CsRb3Pt2Sb4 (Amm2)

This crystal was modelled from Cs2PtBi2 (Cmcm; itself a constructed crystal) by replacing 75% of the Cs by Rb in an ordered pattern, then replacing Bi by Sb.

Method
Structure relaxed by HSE06 in the program VASP. Also run on that structure: mBJ (VASP). Relaxed separately: r2SCAN (VASP) and the machine-learned potential PET-OMat-S.

Computing times, on virtual CPUs of a shared Intel Xeon server
Method | k-points | One run
HSE06 (VASP) | 3×3×3 | 8.7 min on 16 CPUs
r2SCAN (VASP) | 4×4×4 | 3.6 min on 2 CPUs
mBJ (VASP) | 4×4×4 | 29 min on 2 CPUs
LMBJ (VASP) | 4×4×4 | 40 min on 1 CPU
PBE0 (VASP) | 2×2×2 | 4.6 min on 4 CPUs
PET-OMat-S | n/a | under 1 s on 1 CPU
One run is the wall time to compute the 10-atom cell from scratch, at fixed geometry with those k-points, plus any analysis of its bands, orbitals and charges, which differs between methods. Semilocal runs correct the energies, forces and stresses of HSE06 (VASP) for a coarse k-mesh, and a single run's time leaves them out.

Spin-orbit coupling is left out of the properties listed below, though the crystal holds Pt and Sb. The HSE06 k-mesh is coarse, which can put its gap about 0.05 eV off.

Structure
The crystal is orthorhombic (Amm2). Its primitive cell in fractional coordinates:
a, b, c = 8.179, 8.179, 6.862 Å; α, β, γ = 90°, 90°, 125.17°
Rb 0.8017 0.1983 0.25
Rb 0.1984 0.8016 0.75
Rb 0.6002 0.3998 0.75
Cs 0.394 0.606 0.25
Pt 0.0003 0.9997 0.0015
Pt 0.0003 0.9997 0.4985
Sb 0.2884 0.0825 0.25
Sb 0.7141 0.9149 0.75
Sb 0.0851 0.2859 0.75
Sb 0.9175 0.7116 0.25

Properties
Property | HSE06 | r2SCAN | PET-OMat-S | mBJ
Band gap (eV) | 1.21 | 0.91 | n/a | 1.07
Formation energy (eV/atom) | −0.588 | −0.604 | −0.439 | n/a
Volume per atom (Å³) | 37.53 | 37.16 | 38.51 | n/a
Harmonic-mean electron mass (m_e) | n/a | 0.296 | n/a | n/a

PBE0 typically makes a semiconductor's gap 0.5 eV too wide. The hybrid PBE0 in the program VASP disagrees on the band gap, giving 1.90 eV. PBEsol in the program VASP disagrees on the band gap, giving 0.54 eV.

Stability
At 0 K, PET-OMat-S finds a vibration that is very soft or unstable.